Relaxed structures: amorphous Si90Zr10 oxynitride with 42% N

A learned potential made each cell by melting and quenching, and DFT then relaxed it at 0 K.

A cell of the glass, with its volume free (N26O35Si33Zr4), relaxed in r2SCAN+rVV10:
98
Lattice="10.702 0 0 0 10.702 0 0 0 10.702" pbc="T T T"
N 2.235 5.769 0.051
Si 3.838 5.392 0.4
Si 5.529 3.103 0.496
N 7.004 3.93 0.516
N 0.717 8.104 0.94
Si 4.941 0.224 1.038
Si 1.917 0.55 0.997
N 10.515 4.292 1.002
O 8.121 8.77 0.997
N 1.857 2.247 1.123
O 5.661 1.657 1.248
N 4.146 3.875 1.186
N 8.48 0.65 1.261
O 4.531 6.535 1.312
Si 7.892 7.207 1.262
O 3.44 0.134 1.469
Zr 8.469 2.775 1.548
Zr 0.935 6.15 1.633
O 5.955 9.894 1.68
Si 0.596 3.101 1.943
Si 7.584 10.031 1.872
N 0.739 10.639 1.974
Si 2.995 3.074 2.136
O 9.244 6.698 2.082
O 6.814 7.037 2.438
Si 1.005 9.02 2.357
O 10.154 2.281 2.738
Si 5.306 6.602 2.73
N 1.71 3.905 3.007
O 2.508 8.908 2.951
O 3.68 1.968 3.119
O 7.418 2.895 3.267
Zr 9.901 0.166 3.351
N 2.248 6.346 3.415
O 8.024 10.058 3.421
O 5.337 5.155 3.483
N 10.501 8.729 3.496
Si 9.656 7.294 3.61
O 4.651 7.682 3.709
Si 3.04 7.763 3.962
N 10.487 5.757 4.142
Si 1.403 5.127 4.272
Si 4.017 1.767 4.644
Si 7.458 2.816 4.871
Si 5.256 4.647 5.003
N 8.691 7.288 5.017
O 10.628 0.761 5.097
O 4.506 3.193 5.104
O 6.774 1.362 5.289
O 8.957 2.663 5.395
N 3.715 0.452 5.479
O 2.801 8.116 5.501
N 6.801 4.247 5.631
Si 9.879 6.22 5.701
O 4.198 5.618 5.779
N 1.571 4.59 5.996
O 6.926 9.367 5.958
Si 9.818 1.568 6.228
Si 7.818 8.037 6.282
Si 7.102 0.227 6.446
O 0.32 7.073 6.427
N 9.347 5.004 6.765
Si 3.055 5.053 6.806
O 7.068 6.698 6.85
Si 7.575 5.118 6.94
Si 4.104 0.297 7.055
N 8.732 0.475 7.062
Zr 1.646 8.316 7.091
O 0.004 2.547 7.188
Si 0.192 4.175 7.19
O 0.423 9.871 7.274
N 5.764 0.509 7.532
O 8.789 8.526 7.51
O 3.946 3.942 7.618
O 2.642 6.224 7.89
O 3.492 9.564 7.903
Si 9.618 9.876 7.892
O 3.275 1.177 8.223
N 6.791 4.614 8.395
Si 5.171 4.072 8.671
N 0.709 4.573 8.81
Si 5.959 1.073 9.113
N 1.005 7.723 9.073
Si 1.563 6.096 9.196
Si 3.162 10.574 9.196
N 5.322 2.6 9.539
O 7.429 0.687 9.614
O 9.052 4.837 9.596
N 9.858 10.019 9.62
O 4.716 5.22 9.748
O 4.774 0.042 10.028
Si 10.266 3.847 10.027
Si 7.503 4.98 9.961
Si 0.599 8.984 10.154
N 1.878 10.309 10.204
Si 8.998 0.704 10.29
N 9.658 2.268 10.272
O 7.466 6.5 10.588

A cell of the glass, with its volume free (N26O37Si34Zr4), relaxed in r2SCAN+rVV10:
101
Lattice="10.9991 0 0 0 10.9991 0 0 0 10.9991" pbc="T T T"
Zr 8.149 3.669 0.011
Si 0.258 5.82 0.013
Si 3.161 4.869 0.297
N 0.017 7.446 0.463
O 1.562 5.019 0.62
Si 5.103 10.716 0.637
Si 9.632 8.447 0.844
N 8.312 2.059 1.099
O 8.414 7.384 1.237
Si 2.161 10.615 1.185
N 2.517 1.344 1.336
N 3.801 9.94 1.422
O 3.972 5.468 1.58
O 5.797 0.93 1.667
O 10.068 9.471 2.038
O 8.348 4.734 2.051
Si 7.516 1.291 2.271
Si 8.083 6.38 2.426
O 1.519 10.08 2.569
O 7.995 10.904 2.94
Si 2.801 1.792 3.005
N 4.07 3.063 3.046
O 10.758 4.066 2.98
O 6.571 6.395 2.963
Si 3.764 4.808 3.055
O 5.819 9.587 3.1
Si 4.209 9.894 3.131
Si 5.152 1.75 3.153
O 2.17 4.84 3.261
Si 0.028 9.908 3.295
Si 9.303 4.513 3.43
N 3.969 0.579 3.615
N 6.715 2.041 3.649
O 8.252 8.465 3.627
N 9.195 6.183 3.76
Si 7.275 9.746 3.786
N 1.48 2.259 3.939
Si 1.072 3.875 3.888
O 3.666 8.659 4.053
N 0.03 8.418 4.24
N 4.397 5.89 4.272
N 10.736 0.115 4.365
O 8.788 3.442 4.538
Si 6.096 5.929 4.451
Si 9.468 7.713 4.463
Si 7.252 3.023 4.942
O 6.464 4.42 4.856
Si 3.793 7.325 4.995
Si 0.68 1.207 5.116
O 2.169 6.87 5.117
O 0.887 4.43 5.415
O 7.037 9.805 5.407
Si 1.027 8.137 5.561
N 6.473 7.008 5.668
O 2.108 0.86 5.918
N 8.95 7.976 6.057
Si 1.425 5.711 6.18
Si 7.334 8.408 6.239
O 10.969 1.979 6.393
O 6.969 2.37 6.389
N 2.035 9.189 6.383
N 0.265 6.869 6.473
N 4.22 7.639 6.661
Si 2.202 10.754 7.029
Si 5.727 6.979 7.254
Si 9.874 7.364 7.31
O 2.449 5.434 7.394
Si 3.264 8.712 7.572
O 8.862 1.361 7.737
Si 10.256 2.166 7.818
N 3.732 10.449 7.838
Si 7.307 1.754 7.892
N 6.765 8.256 7.871
O 10.198 3.784 8.01
O 5.572 5.582 8.019
O 9.225 6.14 8.155
O 10.341 8.625 8.169
O 1.052 10.803 8.19
O 4.66 2.208 8.323
N 6.522 0.33 8.455
Si 4.835 0.613 8.556
Si 2.304 6.286 8.819
Si 10.213 5.1 8.948
N 2.467 7.97 8.865
O 7.225 2.979 9.019
O 10.764 1.628 9.293
Zr 5.339 4.012 9.285
N 0.69 5.998 9.295
Zr 7.494 9.589 9.443
Si 1.018 0.648 9.591
O 2.243 1.697 9.631
Zr 0.501 8.628 9.762
O 3.428 5.658 9.858
O 4.432 0.677 10.405
N 9.213 9.269 10.427
N 9.889 4.836 10.602
O 6.414 4.604 10.808
N 1.242 10.426 10.763
Si 3.228 1.926 10.883
N 3.884 3.415 10.863
O 6.211 9.804 10.953

A cell of the glass, with its volume free (N26O35Si34Zr3), relaxed in r2SCAN+rVV10:
98
Lattice="10.6793 0 0 0 10.6793 0 0 0 10.6793" pbc="T T T"
N 5.607 5.264 0.051
O 8.904 2.445 0.66
Si 9.311 6.313 0.657
O 1.11 9.411 0.669
O 3.769 1.021 0.917
Si 9.672 1.015 1.094
O 4.216 8.024 1.104
Si 6.901 0.307 1.419
N 9.92 4.896 1.429
O 6.142 1.78 1.552
Si 8.704 3.707 1.743
Si 6.03 5.461 1.707
O 6.539 7.016 1.689
O 8.97 7.439 1.733
O 7.234 4.373 1.909
O 6.051 9.715 1.89
O 0.363 0.855 1.973
N 8.464 0.206 2.052
Si 4.583 1.802 2.09
Si 5.524 8.212 2.122
Si 0.955 9.978 2.176
O 3.589 3.068 2.435
Si 0.034 5.285 2.972
O 4.968 5.481 2.961
N 2.411 9.798 2.983
O 9.055 2.922 3.106
O 0.542 6.864 3.106
N 10.493 9.188 3.229
O 1.174 4.153 3.321
Si 9.52 7.552 3.258
N 4.745 0.921 3.534
Si 9.022 10.087 3.518
Si 2.51 3.242 3.713
Si 3.209 0.302 3.828
N 9.238 5.769 3.845
N 5.436 7.991 3.836
N 8.244 8.595 3.951
Si 4.55 6.557 4.188
O 3.003 6.996 4.173
N 2.227 1.669 4.325
O 6.946 2.125 4.531
Si 8.585 2.245 4.506
Zr 1.747 8.537 4.592
N 9.202 0.667 4.671
Si 6.745 8.622 4.772
Si 5.841 0.981 4.87
O 3.285 4.079 4.859
O 6.53 10.217 4.996
O 3.276 10.277 5.325
Si 9.071 5.109 5.369
N 9.185 3.388 5.642
Si 2.098 0.752 5.828
N 4.978 5.929 5.756
N 0.863 10.357 5.852
Si 9.967 0.093 6.118
O 10.422 5.791 6.071
Si 3.831 4.724 6.232
O 7.708 5.433 6.163
O 5.195 1.27 6.328
N 6.873 7.905 6.37
O 9.237 9.346 6.433
O 2.28 8.144 6.532
Si 6.414 6.267 6.642
O 2.689 1.617 7.059
N 2.466 5.249 7.12
Si 0.759 5.233 7.169
N 9.698 1.228 7.346
Si 9.491 2.924 7.272
N 4.616 3.685 7.3
Si 8.052 8.745 7.327
Si 4.242 2.028 7.393
O 0.093 3.861 7.743
Si 1.93 8.118 8.051
N 7.349 10.013 8.199
O 6.225 5.801 8.253
N 0.888 6.52 8.347
O 8.895 7.676 8.31
O 8.297 3.008 8.413
Si 2.529 5.87 8.772
N 0.668 9.014 8.763
Zr 8.449 1.062 8.986
Si 10.364 7.611 8.995
N 4.488 1.843 9.097
N 3.171 7.443 9.116
Zr 4.824 3.908 9.333
Si 6.262 9.638 9.427
O 2.121 0.441 9.645
O 3.015 4.681 9.712
N 4.544 9.863 9.657
Si 6.595 6.332 9.808
N 6.059 7.957 9.786
Si 3.701 0.632 10.003
Si 0.791 10.233 9.969
Si 4.346 8.213 10.145
N 10.004 0.391 10.216
O 8.119 5.997 10.274
O 6.987 0.118 10.464
O 10.422 7.097 10.491

A cell of the glass, with its volume free (N26O37Si34Zr4), relaxed in r2SCAN+rVV10:
101
Lattice="10.673 0 0 0 10.673 0 0 0 10.673" pbc="T T T"
O 7.17 3.564 0.255
O 10.154 4.6 0.413
Si 3.626 9.112 0.56
Si 1.16 0.083 0.653
Si 8.127 8.234 0.832
N 6.599 1.177 1.042
O 4.662 10.354 1.007
O 1.935 1.462 1.137
O 9.734 8.301 1.172
Si 3.429 4.386 1.292
Si 7.333 2.584 1.582
O 4.907 3.861 1.573
O 3.513 5.944 1.788
N 9.041 2.613 1.9
Si 9.458 4.308 1.871
O 8.172 5.355 1.982
Si 5.57 0.503 2.143
N 3.258 8.565 2.234
N 0.98 9.973 2.21
O 2.558 3.527 2.448
Si 10.198 9.205 2.434
N 7.535 8 2.488
Si 1.937 2.011 2.638
N 9.017 10.418 2.743
N 4.655 1.533 3.032
Si 3.199 6.997 2.979
Si 9.557 1.444 3.054
Si 7.66 6.398 3.107
Si 2.307 9.66 3.224
O 6.244 10.162 3.225
N 6.918 3.012 3.341
O 10.203 4.629 3.295
Si 7.694 9.5 3.457
N 0.48 1.952 3.551
Zr 5.022 3.568 3.561
O 1.801 6.367 3.599
O 6.222 5.797 3.745
O 10.363 8.339 3.821
N 2.517 0.695 3.878
O 8.624 6.399 4.401
N 4.14 7.145 4.456
Si 4.12 1.078 4.551
N 8.809 1.522 4.598
Si 9.559 5.106 4.772
N 2.104 8.893 4.76
Si 7.695 2.722 4.863
Si 1.137 1.16 4.986
Si 1.611 5.628 5.045
O 2.56 4.317 5.067
Si 5.536 6.453 5.097
Si 0.433 8.898 5.168
N 8.063 9.498 5.196
N 4.319 2.548 5.317
O 8.456 4.056 5.376
O 4.5 10.425 5.394
N 0.069 10.558 5.38
Si 9.085 0.176 5.545
Si 3.192 7.934 5.68
N 0.149 5.441 5.8
O 6.371 7.619 5.793
O 5.322 5.19 6.125
O 6.88 2.065 6.164
Si 3.045 3.199 6.178
O 2.3 6.635 6.212
N 1.879 1.905 6.371
O 0.051 8.19 6.538
Si 7.212 8.772 6.535
Si 4.587 10.115 7.028
N 3.933 8.512 7.096
O 8.739 0.486 7.172
N 6.324 10.086 7.338
Si 7.103 0.997 7.377
N 3.44 3.975 7.708
Si 4.967 4.867 7.743
Zr 0.625 6.678 7.732
O 7.945 8.048 7.783
Si 2.357 1.019 7.913
N 3.963 0.574 8.05
O 1.256 10.511 7.968
O 6.237 4.134 8.462
O 4.736 6.283 8.46
N 9.514 5.854 8.553
Si 3.822 7.644 8.657
O 0.861 4.426 8.815
O 2.262 7.158 8.819
Zr 10.175 10.236 8.758
N 6.893 1.552 8.934
O 8.883 3.351 9.03
Si 2.34 3.703 9.042
Si 8.766 7.268 8.975
O 2.019 2.127 9.078
O 10.11 8.227 9.088
Si 7.263 3.177 9.347
Si 9.96 4.51 9.439
N 4.513 8.56 9.922
Zr 6.008 10.584 9.991
O 7.956 7.07 10.376
N 10.442 0.298 10.477
O 2.911 4.253 10.456
O 2.3 9.827 10.635
O 7.521 9.495 10.664

A cell of the glass, with its volume free (N26O35Si33Zr4), relaxed in r2SCAN+rVV10:
98
Lattice="10.4879 0 0 0 10.4879 0 0 0 10.4879" pbc="T T T"
O 3.094 9.256 0.041
Si 2.782 5.145 0.055
N 5.121 7.495 0.198
N 7.246 1.447 0.28
N 3.469 3.507 0.344
O 0.146 9.875 0.26
O 7.266 5.871 0.608
N 8.437 3.538 0.82
N 10.084 5.79 0.875
Si 4.328 8.79 0.963
O 5.442 9.969 1.084
N 2.102 1.423 1.329
Si 8.572 5.186 1.305
Si 5.962 6.53 1.305
O 8.115 9.346 1.427
Si 8.367 1.932 1.552
N 2.421 5.849 1.617
Si 9.725 9.604 1.582
Si 3.407 2.435 1.734
O 5.024 5.289 1.848
N 9.697 0.852 2.067
O 10.309 8.241 2.254
O 3.725 8.516 2.424
Si 0.897 1.121 2.472
O 4.614 1.724 2.617
Zr 0.564 6.422 2.614
N 6.378 7.5 2.615
Si 3.633 5.265 2.671
Si 7.152 9.056 2.718
O 2.993 3.635 2.948
O 7.741 2.31 2.966
O 8.523 5.813 2.95
O 1.139 10.12 3.157
O 6.549 10.417 3.321
Si 7.513 6.92 3.811
Si 5.415 0.954 3.912
N 0.992 1.99 3.911
O 6.257 4.383 3.898
O 8.125 8.432 3.929
Zr 2.854 9.32 3.997
N 0.69 4.708 4.065
Si 7.255 3.141 4.224
Si 1.758 3.413 4.202
N 3.949 5.709 4.294
N 1.57 7.36 4.447
N 4.342 0.064 4.842
O 8.606 3.801 4.841
O 6.22 2.047 4.852
Zr 10.467 0.378 5.022
Si 5.509 5.298 5.011
Si 9.918 4.724 5.207
Si 2.974 6.76 5.242
N 6.701 6.515 5.303
O 9.726 6.369 5.467
O 9.995 8.998 5.476
O 2.66 3.331 5.576
N 3.783 8.143 5.566
Si 0.313 7.626 5.654
O 1.718 10.216 5.764
Si 4.588 9.499 6.205
O 9.809 1.418 6.509
N 5.13 4.426 6.452
Si 3.508 4.039 6.736
O 10.294 4.158 6.705
O 2.732 5.651 6.734
N 6.074 9.018 6.742
Si 6.723 7.452 6.811
N 1.317 7.814 7.095
O 7.334 0.741 7.191
O 7.71 4.567 7.171
Si 2 9.498 7.215
O 8.07 8.065 7.503
O 3.562 9.976 7.451
Si 8.799 1.184 7.769
Si 9.134 4.147 7.847
Si 6.23 4.715 7.795
Si 7.368 9.636 7.851
N 5.993 6.412 8.046
Si 2.204 6.693 8.032
O 3.482 3.24 8.147
O 3.51 7.565 8.444
N 1.211 10.164 8.519
N 8.968 10.18 8.572
N 8.786 2.679 8.652
O 9.425 5.345 8.867
N 6.098 3.599 9.147
Si 4.795 6.862 9.151
Si 10.308 9.419 9.2
O 6.411 9.75 9.219
N 1.588 5.797 9.378
O 10.223 7.792 9.403
Si 4.484 2.968 9.495
O 4.096 5.441 9.573
N 4.552 1.295 9.84
Si 10.425 6.227 9.778
Zr 2.539 0.473 9.921
Si 7.566 2.909 9.892
Si 5.971 0.376 10.292

A cell of the glass, with its volume free (N26O37Si34Zr4), relaxed in r2SCAN+rVV10:
101
Lattice="10.6882 0 0 0 10.6882 0 0 0 10.6882" pbc="T T T"
Zr 6.561 3.204 0.119
N 2.538 8.578 0.25
Si 0.821 8.933 0.337
N 2.935 3.182 0.505
Si 3.317 10.071 0.687
N 0.212 4.422 0.918
O 3.257 6.028 0.91
O 5.355 1.807 1.035
Si 3.877 4.542 1.057
N 0.475 1.665 1.237
Si 1.436 3.214 1.277
Si 6.158 9.53 1.311
O 4.585 9.66 1.548
O 6.454 7.982 1.615
O 2.493 0.209 1.787
O 6.971 5.431 1.923
O 8.911 7.399 1.904
N 0.273 9.426 1.906
Zr 9.264 2.699 2.152
N 7.204 2.926 2.26
Si 7.424 6.952 2.34
Si 0.997 0.248 2.391
Si 6.165 1.505 2.405
N 6.886 10.63 2.415
Si 0.525 5.265 2.471
N 4.562 4.255 2.612
N 1.81 4.083 2.729
Si 10.203 8.064 2.709
Si 6.299 4.318 3.023
N 0.568 6.805 3.009
O 9.281 0.988 3.111
O 9.844 4.457 3.191
Si 3.233 3.981 3.708
O 5.455 1.915 3.805
O 7.239 7.098 3.932
N 1.368 0.566 4.032
O 9.443 8.797 4.001
Zr 8.113 10.383 4.194
O 3.148 2.568 4.541
N 6.613 4.534 4.6
Si 9.792 4.498 4.87
O 3.159 5.099 4.883
O 9.196 2.991 5.023
Si 2.785 1.078 5.052
Si 7.304 5.923 5.109
O 6.139 9.175 5.199
O 0.642 4.511 5.305
Si 5.644 1.655 5.418
O 7.15 0.997 5.466
N 8.995 5.807 5.465
Si 0.651 10.66 5.491
N 4.351 0.483 5.625
N 0.827 9.005 5.664
O 9.765 0.518 5.755
O 3.625 8.618 5.826
Si 1.999 5.052 6.026
Zr 9.957 7.618 5.97
Si 4.842 9.626 6.169
Si 9.375 2.062 6.336
O 1.859 0.697 6.37
O 6.711 6.761 6.409
Si 2.167 8.295 6.39
O 8.399 8.848 6.359
Si 6.867 8.365 6.476
N 1.639 6.626 6.573
N 5.429 2.821 6.698
O 0.079 2.386 7.044
N 2.323 3.757 7.141
N 8.317 2.552 7.55
Si 4.018 3.663 7.516
N 5.792 9.08 7.617
N 4.328 5.258 7.784
Si 6.663 2.937 7.886
O 2.064 8.555 8.015
Si 1.041 3.127 8.074
N 10.237 7.241 8.053
Si 1.248 7.112 8.224
O 4.088 2.656 8.832
O 0.096 4.251 8.845
O 6.625 4.433 8.793
Si 5.276 5.52 9.055
Si 8.476 2.023 9.208
O 7.701 7.83 9.153
Si 6.129 8.461 9.233
N 6.779 1.882 9.304
N 1.484 2.027 9.309
Si 9.248 7.293 9.419
O 9.611 0.912 9.468
O 2.053 6.438 9.454
N 4.974 7.174 9.688
Si 3.112 2.013 9.919
O 9.029 5.811 10.073
O 0.884 10.273 10.142
O 3.542 0.469 10.179
Si 0.382 1.081 10.187
Si 9.897 4.462 10.206
Si 3.27 7.131 10.375
O 6.299 9.635 10.357
N 8.813 3.144 10.536
O 10.321 8 10.47
O 5.076 4.652 10.591
